Relaxed point defects in Li2CaSiSe4 (I-42m)

Each is one defect in a periodic cell, named by the atoms that it adds and removes. Nearby atoms may have rearranged, and its site needn't be the most stable one. Unless it was free, the lattice is the bulk crystal's, which may come from another functional.

One Se vacancy (Ca6Li12Se23Si6, charge +2), loosely relaxed in r2SCAN:
47
Lattice="-6.8229 0 7.7491 -6.8229 0 -7.7491 -3.4114 -10.2343 -3.8746" pbc="T T T"
Se -11.518 -8.826 -6.494
Se -8.871 -4.684 -6.461
Li -13.675 -10.204 -5.795
Li -6.765 -10.152 -5.755
Li -10.14 -6.727 -5.72
Li -6.775 -3.443 -5.709
Se -8.098 -8.111 -5.228
Se -8.187 -1.343 -5.224
Se -12.355 -5.586 -5.129
Se -5.404 -5.484 -5.106
Si -6.766 -6.842 -3.882
Ca -10.29 -3.462 -3.917
Si -13.686 -6.88 -3.804
Ca -10.167 -10.217 -3.74
Si -7.237 -0.374 -3.525
Se -5.448 -8.229 -2.621
Se -8.114 -5.527 -2.597
Se -5.452 -1.266 -2.649
Se -15.003 -5.602 -2.468
Se -12.416 -8.164 -2.437
Li -3.571 -6.676 -2.132
Li -13.668 -3.426 -2.018
Li -6.873 -10.212 -1.912
Li -10.249 -6.813 -1.947
Li -6.838 -3.42 -1.88
Se -2.143 -2.095 -1.375
Se -8.905 -8.871 -1.312
Se -11.518 -4.674 -1.339
Se -4.787 -4.718 -1.25
Se -8.86 -1.988 -1.246
Ca -6.888 -6.769 -0.013
Si -3.407 -3.412 -0.01
Si -10.24 -3.345 -0.01
Ca -13.446 -6.603 0.082
Se -11.534 -8.914 1.231
Se -11.63 -2.027 1.247
Se -8.922 -4.686 1.273
Se -4.715 -2.095 1.291
Li -10.054 -0.159 1.756
Li -10.192 -6.835 1.922
Li -6.77 -3.461 1.885
Se -8.081 -1.39 2.571
Se -8.19 -8.195 2.661
Si -6.794 -0.004 3.827
Ca -10.165 -3.467 3.853
Se -5.468 -1.331 5.109
Ca -6.898 -0.102 7.452

One Ca vacancy (Ca5Li12Se24Si6, charge -2), relaxed in r2SCAN:
47
Lattice="-6.8229 0 7.7491 -6.8229 0 -7.7491 -3.4114 -10.2343 -3.8746" pbc="T T T"
Se -8.893 -8.858 -8.891
Se -8.878 -4.716 -6.549
Se -11.583 -8.936 -6.392
Li -10.203 -6.822 -5.877
Li -6.837 -3.357 -5.869
Li -6.738 -10.19 -5.761
Se -12.24 -5.438 -5.155
Se -8.138 -8.13 -5.126
Se -5.529 -5.495 -5.128
Se -8.163 -1.378 -5.011
Si -13.617 -6.805 -3.962
Ca -10.232 -10.219 -3.88
Ca -10.229 -3.335 -3.878
Si -6.845 -6.806 -3.813
Si -6.82 0 -3.808
Se -12.332 -8.126 -2.641
Se -14.934 -5.508 -2.638
Se -8.227 -5.454 -2.607
Se -5.557 -8.09 -2.489
Se -5.489 -1.286 -2.487
Li -13.716 -10.196 -1.961
Li -3.378 -6.893 -2.02
Li -6.844 -3.391 -1.959
Li -10.268 -6.822 -1.863
Li -13.623 -3.343 -1.888
Li -10.313 -0.032 -1.872
Se -2.131 -2.142 -1.456
Se -8.89 -8.926 -1.391
Se -4.76 -4.803 -1.309
Se -11.589 -4.716 -1.217
Se -8.948 -2.09 -1.219
Si -10.224 -10.23 -0.088
Si -3.397 -3.426 -0.116
Ca -13.646 -6.874 -0.007
Ca -6.816 -6.823 -0.004
Si -10.239 -3.424 0.092
Se -11.579 -8.864 1.115
Se -4.692 -2.102 1.201
Se -8.889 -4.8 1.296
Se -11.514 -2.146 1.431
Li -3.33 -0.036 1.915
Li -10.27 -6.903 2.036
Li -6.799 -3.395 1.95
Se -8.083 -8.088 2.462
Se -8.147 -1.302 2.485
Ca -10.232 -3.453 3.867
Se -5.469 -1.357 5.002

One Si vacancy (Ca6Li12Se24Si5, charge -4), relaxed in r2SCAN:
47
Lattice="-6.8229 0 7.7491 -6.8229 0 -7.7491 -3.4114 -10.2343 -3.8746" pbc="T T T"
Se -8.738 -8.802 -8.981
Ca -6.844 -0.023 -6.989
Se -11.723 -8.786 -6.556
Se -8.96 -4.837 -6.5
Li -13.652 -10.117 -5.862
Li -10.366 -6.879 -5.863
Li -6.937 -3.404 -5.745
Se -8.099 -8.144 -5.242
Se -5.494 -5.483 -5.129
Se -12.373 -5.389 -5.142
Se -8.32 -1.492 -5.088
Ca -10.165 -3.31 -4.04
Si -13.645 -6.799 -3.876
Si -6.825 -6.835 -3.887
Ca -3.48 -3.3 -3.719
Se -12.207 -8.1 -2.694
Se -8.173 -5.49 -2.651
Se -5.335 -1.484 -2.681
Se -14.93 -5.411 -2.601
Se -5.554 -8.13 -2.521
Li -13.578 -3.371 -1.956
Li -6.714 -3.399 -2.013
Li -3.406 -0.119 -2.018
Li -13.629 -10.129 -1.895
Li -10.196 -6.803 -1.919
Li -3.294 -6.891 -1.834
Se -8.955 -2.109 -1.365
Se -8.893 -8.876 -1.259
Se -4.703 -4.845 -1.263
Se -11.565 -4.742 -1.263
Se -1.983 -2.111 -1.196
Ca -6.808 -0.02 -0.776
Ca -13.742 -6.966 -0.156
Si -10.231 -10.215 -0.007
Si -10.231 -3.404 -0.009
Si -3.415 -3.428 -0.013
Ca -6.728 -6.942 0.155
Se -4.849 -2.113 1.17
Se -11.582 -8.899 1.255
Se -8.905 -4.736 1.259
Se -11.514 -2.12 1.352
Li -10.279 -6.807 1.932
Li -6.891 -3.367 1.96
Li -3.429 -0.111 2.041
Se -8.177 -1.312 2.623
Se -8.248 -8.1 2.673
Se -5.462 -1.306 5.117

One interstitial Se atom (Ca6Li12Se25Si6, charge -2), loosely relaxed in r2SCAN:
49
Lattice="-6.8229 0 7.7491 -6.8229 0 -7.7491 -3.4114 -10.2343 -3.8746" pbc="T T T"
Se -8.774 -8.889 -8.977
Se -8.866 -4.697 -6.455
Se -11.16 -8.908 -6.232
Li -6.701 -3.45 -5.917
Li -10.099 -6.707 -5.609
Se -12.414 -5.637 -5.308
Se -7.818 -1.351 -5.333
Se -8.044 -8.108 -5.141
Se -5.464 -5.447 -5.14
Ca -17.039 -10.21 -3.87
Si -13.731 -6.836 -3.924
Ca -10.257 -2.593 -3.862
Si -6.689 -0.015 -3.85
Si -6.716 -6.832 -3.84
Se -5.31 -8.186 -2.698
Se -12.402 -8.11 -2.622
Se -5.405 -1.432 -2.617
Se -8.042 -5.656 -2.449
Li -10.328 -6.748 -2.087
Li -6.767 -3.531 -1.957
Li -3.441 -0.004 -1.988
Li -3.32 -6.857 -1.877
Li -13.775 -3.459 -1.742
Se -9.286 -8.963 -1.574
Li -10.316 -0.077 -1.542
Se -4.699 -4.83 -1.305
Se -11.569 -4.7 -1.344
Se -8.804 -2.157 -1.253
Se -2.168 -2.078 -1.235
Se -6.824 -10.124 0.014
Ca -6.784 -7.396 0.018
Ca -13.632 -6.829 -0.012
Si -10.185 -3.478 -0.019
Si -3.451 -3.474 -0.007
Ca -6.818 -0.169 -0.025
Se -11.682 -8.892 1.18
Se -4.831 -2.17 1.238
Se -11.497 -2.093 1.192
Se -8.958 -4.821 1.305
Li -3.321 -0.063 1.566
Li -10.316 -6.868 1.938
Li -6.871 -3.533 1.929
Li -10.199 -0.022 1.984
Se -8.251 -1.462 2.598
Se -8.316 -8.194 2.683
Si -6.954 -0.033 3.806
Ca -10.22 -3.466 3.879
Se -8.162 -5.461 5.132
Se -5.849 -1.353 5.319

One interstitial Li atom (Ca6Li13Se24Si6, charge +1), loosely relaxed in r2SCAN:
49
Lattice="-6.8229 0 7.7491 -6.8229 0 -7.7491 -3.4114 -10.2343 -3.8746" pbc="T T T"
Se -8.958 -8.912 -9.033
Se -8.902 -4.764 -6.49
Se -11.649 -9.004 -6.437
Li -10.219 -6.911 -5.85
Li -6.851 -3.343 -5.834
Se -12.295 -5.554 -5.182
Se -5.542 -5.474 -5.218
Se -8.28 -1.276 -5.184
Se -8.114 -8.245 -5.145
Li -13.62 -10.224 -4.683
Si -13.642 -6.851 -3.892
Si -6.814 -6.827 -3.911
Ca -10.241 -3.588 -3.896
Si -6.874 -0.017 -3.896
Li -10.196 -0.121 -3.699
Li -6.845 -10.207 -2.749
Se -5.52 -1.36 -2.655
Se -12.36 -8.274 -2.644
Se -5.458 -8.099 -2.611
Se -8.167 -5.554 -2.606
Se -14.922 -5.513 -2.578
Se -12.23 -1.291 -2.56
Li -3.399 -0.026 -2.132
Li -3.371 -6.806 -1.963
Li -6.816 -3.463 -1.978
Li -10.227 -6.943 -1.915
Li -13.612 -3.385 -1.918
Se -8.767 -9.002 -1.301
Se -11.556 -4.791 -1.289
Se -4.712 -4.75 -1.346
Se -8.912 -2.144 -1.344
Se -2.096 -2.049 -1.282
Ca -13.643 -6.782 -0.008
Ca -6.815 -6.771 -0.018
Si -10.229 -3.442 -0.024
Si -3.403 -3.444 -0.032
Ca -6.792 -0.114 -0.02
Se -11.525 -8.921 1.222
Se -11.525 -2.015 1.212
Se -8.92 -4.74 1.298
Se -4.748 -2.17 1.277
Li -10.27 -6.811 1.952
Li -6.82 -3.476 1.968
Li -10.238 -0.025 2.27
Se -8.169 -8.134 2.558
Se -8.094 -1.363 2.596
Ca -10.252 -10.173 3.849
Ca -10.219 -3.464 3.861
Si -6.757 -0.029 3.86

One interstitial Ca atom (Ca7Li12Se24Si6, charge +2), loosely relaxed in r2SCAN:
49
Lattice="-6.8229 0 7.7491 -6.8229 0 -7.7491 -3.4114 -10.2343 -3.8746" pbc="T T T"
Se -8.862 -8.84 -8.984
Se -8.825 -4.772 -6.462
Se -11.47 -9.006 -6.396
Li -10.131 -6.917 -5.867
Li -6.724 -3.425 -5.839
Se -12.287 -5.576 -5.219
Se -8.009 -1.31 -5.25
Se -5.475 -5.541 -5.085
Se -8.072 -8.309 -5.049
Si -13.652 -6.88 -3.957
Ca -3.414 -10.172 -3.878
Ca -10.239 -3.826 -3.879
Ca -10.226 -0.107 -3.871
Si -6.719 -0.023 -3.883
Si -6.799 -6.874 -3.805
Li -6.847 -10.219 -3.314
Se -12.384 -8.293 -2.692
Se -8.175 -5.573 -2.555
Se -5.436 -1.386 -2.613
Se -5.527 -8.174 -2.431
Li -3.382 -0.021 -2.289
Li -6.834 -3.431 -2.05
Li -10.311 -6.918 -1.9
Li -3.421 -6.797 -1.883
Li -13.735 -3.44 -1.87
Se -9.005 -2.11 -1.518
Se -8.98 -8.997 -1.361
Se -11.63 -4.795 -1.293
Se -4.721 -4.68 -1.234
Se -2.119 -1.986 -1.175
Li -10.256 -0.043 -0.56
Si -10.254 -3.414 -0.111
Ca -13.63 -6.811 -0.007
Ca -6.823 -6.552 -0.009
Ca -6.829 -0.082 0
Si -3.375 -3.411 0.084
Se -11.514 -1.987 1.14
Se -11.591 -8.857 1.227
Se -8.914 -4.664 1.23
Se -4.625 -2.109 1.492
Li -10.203 -6.797 1.904
Li -6.791 -3.429 2.054
Li -10.257 -0.018 2.292
Se -8.097 -8.196 2.423
Se -8.204 -1.394 2.596
Ca -10.218 -3.481 3.881
Si -6.911 -0.028 3.858
Se -8.17 -5.55 5.06
Se -5.637 -1.319 5.232

One interstitial Si atom (Ca6Li12Se24Si7, charge +4), loosely relaxed in r2SCAN:
49
Lattice="-6.8229 0 7.7491 -6.8229 0 -7.7491 -3.4114 -10.2343 -3.8746" pbc="T T T"
Se -9.107 -8.937 -9.08
Se -8.84 -4.725 -6.61
Se -11.898 -9.082 -6.463
Li -10.156 -6.77 -6.099
Li -6.799 -3.437 -5.88
Li -6.764 -10.193 -5.725
Se -12.368 -5.698 -5.355
Se -8.173 -8.154 -5.316
Se -5.488 -5.481 -5.262
Se -8.498 -1.392 -4.84
Ca -10.389 -3.927 -4.176
Si -6.864 -6.793 -4.021
Li -13.683 -10.121 -3.919
Si -13.676 -6.915 -3.932
Ca -10.035 -10.233 -3.788
Si -6.833 -0.021 -3.827
Si -9.668 -0.79 -2.912
Se -11.916 -1.265 -2.792
Se -5.522 -8.112 -2.724
Se -14.979 -5.567 -2.671
Se -8.206 -5.481 -2.721
Se -12.417 -8.267 -2.579
Se -5.489 -1.294 -2.583
Li -6.866 -10.184 -2.276
Li -6.757 -3.469 -2.153
Li -3.467 -6.786 -2.083
Li -10.3 -6.848 -1.984
Li -13.731 -3.497 -1.972
Se -8.822 -8.832 -1.432
Se -11.624 -4.697 -1.398
Se -4.697 -4.71 -1.398
Se -2.006 -2.005 -1.334
Se -8.858 -2.048 -1.166
Si -10.099 -10.152 -0.159
Ca -6.926 -6.721 -0.203
Ca -13.635 -6.714 -0.061
Si -3.352 -3.394 -0.123
Si -10.417 -3.415 -0.001
Se -11.468 -8.951 1.172
Se -8.967 -4.65 1.203
Se -4.678 -2.153 1.233
Se -11.611 -1.89 1.207
Li -6.762 -3.489 1.801
Li -10.22 -6.811 1.895
Se -8.147 -8.246 2.522
Se -7.969 -1.388 2.595
Li -10.219 -0.016 2.757
Ca -10.298 -10.003 3.738
Ca -10.151 -3.541 3.869

Se in place of one Si atom (Ca6Li12Se25Si5, charge +2), loosely relaxed in r2SCAN:
48
Lattice="-6.8229 0 7.7491 -6.8229 0 -7.7491 -3.4114 -10.2343 -3.8746" pbc="T T T"
Se -9.012 -8.846 -9.176
Ca -6.883 -6.778 -7.722
Se -12.506 -8.839 -6.441
Se -8.9 -4.631 -6.445
Li -6.62 -3.467 -6.064
Li -10.432 -6.731 -5.952
Li -6.774 -10.092 -5.339
Se -8.351 -8.134 -5.273
Se -5.521 -5.573 -5.218
Se -8.063 -1.511 -5.219
Se -12.218 -5.288 -4.948
Si -6.945 -6.863 -3.978
Si -13.482 -6.745 -3.806
Ca -10.197 -3.39 -3.8
Se -6.792 -0.051 -3.839
Ca -10.22 -10.226 -3.609
Se -5.069 -1.333 -2.791
Se -5.657 -8.269 -2.732
Se -8.176 -5.471 -2.685
Se -15.068 -5.672 -2.607
Se -12.353 -8.182 -2.488
Se -12.277 -1.313 -2.528
Li -13.627 -3.478 -2.175
Li -6.672 -3.416 -2.197
Li -3.652 -6.862 -2.107
Li -10.273 -6.787 -2.046
Se -2.18 -2.164 -1.472
Li -6.807 -10.174 -1.4
Se -4.763 -4.757 -1.263
Se -8.682 -2.122 -1.312
Se -8.968 -8.853 -1.237
Se -11.523 -4.71 -1.233
Li -10.387 -0.345 -1.133
Ca -6.923 -6.647 -0.265
Ca -0.153 -0.182 -0.083
Si -10.099 -3.393 -0.046
Si -3.423 -3.392 -0.023
Se -11.409 -1.959 1.145
Se -8.826 -4.736 1.276
Se -4.63 -1.958 1.262
Se -11.514 -8.95 1.402
Li -10.332 -6.747 1.55
Li -6.709 -3.349 1.825
Se -7.738 -8.049 2.359
Li -10.241 -0.049 2.46
Se -8.074 -1.35 2.639
Ca -10.14 -3.542 3.737
Si -6.789 -0.001 3.945

Li in place of one Ca atom (Ca5Li13Se24Si6, charge -1), relaxed in r2SCAN:
48
Lattice="-6.8229 0 7.7491 -6.8229 0 -7.7491 -3.4114 -10.2343 -3.8746" pbc="T T T"
Se -8.867 -8.849 -8.912
Si -10.235 -10.221 -7.74
Ca -6.808 -6.858 -7.731
Se -8.886 -4.702 -6.499
Se -11.597 -8.951 -6.433
Li -6.873 -10.228 -5.943
Li -10.221 -6.83 -5.883
Li -6.812 -3.389 -5.817
Se -12.246 -5.447 -5.152
Se -8.143 -1.304 -5.179
Se -8.159 -8.153 -5.144
Se -5.515 -5.531 -5.146
Ca -10.244 -10.226 -3.876
Si -13.61 -6.796 -3.926
Ca -10.23 -3.368 -3.892
Si -6.841 -6.839 -3.846
Se -12.328 -8.128 -2.606
Se -14.937 -5.488 -2.619
Se -8.173 -5.489 -2.595
Se -5.549 -1.339 -2.554
Se -5.544 -8.153 -2.53
Li -13.716 -10.206 -2.012
Li -3.373 -6.875 -2.012
Li -10.261 -6.8 -1.932
Li -13.621 -3.362 -1.882
Li -6.838 -3.429 -1.889
Li -10.306 -0.026 -1.836
Se -2.126 -2.08 -1.372
Se -8.952 -8.887 -1.321
Se -4.725 -4.778 -1.306
Se -8.927 -2.092 -1.252
Se -11.569 -4.734 -1.239
Si -3.407 -3.412 -0.056
Ca -6.822 -6.823 0.027
Li -0.935 -0.021 0.012
Si -10.226 -3.427 0.055
Se -4.732 -2.09 1.229
Se -11.556 -8.941 1.293
Se -8.876 -4.776 1.288
Se -11.517 -2.153 1.39
Li -10.232 -6.87 1.981
Li -6.816 -3.392 1.994
Li -3.461 -0.01 2.086
Se -8.089 -8.091 2.513
Se -8.172 -1.293 2.543
Ca -10.222 -3.434 3.851
Si -6.821 -0.012 3.852
Se -5.449 -1.369 5.034

Ca in place of one Li atom (Ca7Li11Se24Si6, charge +1), relaxed in r2SCAN:
48
Lattice="-6.8229 0 7.7491 -6.8229 0 -7.7491 -3.4114 -10.2343 -3.8746" pbc="T T T"
Se -9.002 -8.885 -9.069
Si -10.296 -10.228 -7.753
Ca -6.874 -6.873 -7.754
Ca -6.875 -0.23 -7.728
Se -11.636 -8.936 -6.454
Se -8.843 -4.73 -6.434
Li -10.248 -6.827 -6.039
Li -13.712 -10.185 -5.637
Li -6.869 -10.22 -5.594
Li -6.759 -3.48 -5.604
Se -8.226 -8.108 -5.19
Se -12.263 -5.526 -5.199
Se -5.376 -5.627 -5.059
Se -8.166 -1.366 -5.148
Ca -10.272 -10.226 -3.871
Si -6.881 -6.874 -3.852
Si -13.588 -6.781 -3.863
Ca -10.193 -3.437 -3.852
Ca -3.418 -6.815 -3.016
Se -12.349 -8.177 -2.586
Se -8.106 -5.461 -2.575
Se -5.502 -1.268 -2.591
Se -5.727 -8.327 -2.528
Se -14.744 -5.34 -2.533
Li -10.222 -6.828 -2.168
Li -13.709 -10.228 -1.884
Li -6.768 -3.372 -1.818
Li -13.48 -3.344 -1.714
Se -4.657 -4.758 -1.312
Se -8.922 -2.079 -1.283
Se -2.07 -2.096 -1.301
Se -8.981 -8.833 -1.199
Se -11.475 -4.823 -1.197
Si -10.27 -10.222 0.046
Ca -6.769 -6.78 -0.008
Si -10.186 -3.415 0.036
Si -3.351 -3.434 0.01
Se -4.756 -2.14 1.246
Li -10.23 -6.825 1.259
Se -11.582 -2.116 1.293
Se -11.6 -8.971 1.387
Se -8.873 -4.675 1.382
Li -6.786 -3.409 2.097
Li -3.569 -0.123 2.212
Se -8.137 -1.287 2.569
Se -8.287 -8.033 2.702
Ca -10.188 -3.152 3.871
Se -5.461 -1.304 5.15

Si in place of one Se atom (Ca6Li12Se23Si7, charge -2), relaxed in r2SCAN:
48
Lattice="-6.8229 0 7.7491 -6.8229 0 -7.7491 -3.4114 -10.2343 -3.8746" pbc="T T T"
Ca -10.16 -10.081 -11.3
Si -8.822 -8.803 -8.863
Si -10.193 -10.176 -7.764
Ca -6.854 -6.903 -7.776
Li -10.066 -7.065 -6.54
Se -8.878 -4.686 -6.492
Li -7.037 -10.115 -6.411
Se -11.685 -9.039 -6.375
Li -6.819 -3.38 -5.723
Se -12.243 -5.555 -5.271
Se -8.138 -8.146 -5.135
Se -5.503 -5.494 -5.135
Se -8.199 -1.359 -5.118
Ca -10.239 -10.204 -3.947
Si -13.585 -6.792 -3.925
Ca -10.21 -3.412 -3.922
Si -6.835 -6.825 -3.847
Ca -3.459 -3.384 -3.822
Se -12.261 -8.109 -2.633
Se -8.157 -5.491 -2.565
Se -5.487 -8.086 -2.515
Se -5.641 -1.425 -2.491
Li -3.264 -6.806 -2.006
Li -13.65 -10.132 -1.942
Li -10.219 -6.814 -1.944
Li -13.687 -3.342 -1.777
Li -10.312 -0.05 -1.839
Li -6.841 -3.481 -1.75
Se -8.891 -8.911 -1.281
Se -11.591 -4.753 -1.254
Se -4.689 -4.802 -1.286
Se -8.965 -2.138 -1.283
Se -2.179 -2.01 -1.33
Si -10.22 -10.23 0.018
Si -10.259 -3.441 0.032
Si -3.412 -3.392 -0.031
Ca -6.78 -6.917 0.053
Se -11.517 -8.928 1.342
Se -8.912 -4.742 1.314
Se -11.53 -2.082 1.349
Se -4.788 -2.13 1.278
Li -3.402 -0.035 1.862
Li -10.247 -6.812 1.96
Li -6.835 -3.45 2.106
Se -8.163 -8.117 2.605
Se -8.158 -1.276 2.579
Se -8.072 -5.377 5.041
Se -5.493 -1.366 5.138

Si in place of one Li atom (Ca6Li11Se24Si7, charge +3), loosely relaxed in r2SCAN:
48
Lattice="-6.8229 0 7.7491 -6.8229 0 -7.7491 -3.4114 -10.2343 -3.8746" pbc="T T T"
Se -8.995 -8.574 -8.776
Si -10.377 -10.153 -7.688
Se -11.633 -8.881 -6.337
Se -8.781 -4.721 -6.322
Li -10.227 -6.796 -5.757
Li -6.785 -3.282 -5.723
Se -8.152 -1.184 -5.249
Se -5.418 -5.333 -5.1
Se -7.99 -8.109 -5.025
Se -12.491 -5.515 -5.026
Si -13.737 -6.986 -3.86
Ca -10.248 -3.419 -3.852
Si -6.731 -6.655 -3.841
Se -5.162 -8.059 -2.758
Se -5.465 -1.206 -2.695
Se -12.439 -8.089 -2.415
Se -8.003 -5.495 -2.414
Li -10.214 -6.801 -1.992
Li -13.616 -3.43 -2.041
Li -6.774 -3.33 -1.961
Li -10.262 -0.09 -1.968
Si -3.415 -6.852 -1.886
Li -3.366 -0.009 -1.895
Se -8.883 -8.892 -1.372
Se -2.133 -2.249 -1.431
Se -8.901 -2.107 -1.367
Se -11.59 -4.758 -1.334
Se -4.622 -5.129 -0.973
Si -10.265 -3.391 -0.088
Ca -6.83 -0.005 -0.018
Si -3.257 -3.509 0.067
Ca -7.052 -6.863 0.22
Ca -13.413 -6.776 0.24
Se -11.606 -1.997 1.148
Se -4.774 -2.252 1.152
Se -11.525 -8.971 1.254
Se -8.985 -4.699 1.265
Li -10.204 -0.003 1.811
Li -6.884 -3.442 1.904
Li -3.534 -0.143 1.937
Li -10.241 -6.834 2.11
Se -8.118 -1.296 2.444
Se -8.212 -8.319 2.62
Ca -10.224 -3.174 3.598
Si -6.797 -0.002 3.767
Se -8.536 -5.62 4.945
Se -5.493 -1.382 5.011
Ca -6.833 -0.227 7.486
